Relaxed crystal structures

LiHfAl6 (P4/mmm), relaxed in r2SCAN:
{"group": "P4/mmm", "cell": {"a": 4.023, "c": 8.091}, "sites": [["Li", "1a", 0, 0, 0], ["Hf", "1b", 0, 0, 0.5], ["Al", "1c", 0.5, 0.5, 0], ["Al", "1d", 0.5, 0.5, 0.5], ["Al", "4i", 0, 0.5, 0.242]]}

LiHfAl6 (Fm-3m), relaxed in r2SCAN:
{"group": "Fm-3m", "cell": {"a": 8.068}, "sites": [["Li", "4a", 0, 0, 0], ["Hf", "4b", 0.5, 0.5, 0.5], ["Al", "24d", 0, 0.25, 0.25]]}

BaNi2Al3 (Cmcm), relaxed in r2SCAN:
{"group": "Cmcm", "cell": {"a": 10.835, "b": 7.718, "c": 5.165}, "sites": [["Ba", "4c", 0, 0.14, 0.25], ["Ni", "8e", 0.3108, 0, 0], ["Al", "4c", 0, 0.5701, 0.25], ["Al", "8g", 0.2088, 0.7728, 0.25]]}

BaNi2Al3 (P6/mmm), relaxed in r2SCAN:
{"group": "P6/mmm", "cell": {"a": 6.39, "c": 3.096}, "sites": [["Ba", "1a", 0, 0, 0], ["Ni", "2c", "1/3", "2/3", 0], ["Al", "3g", 0.5, 0, 0.5]]}
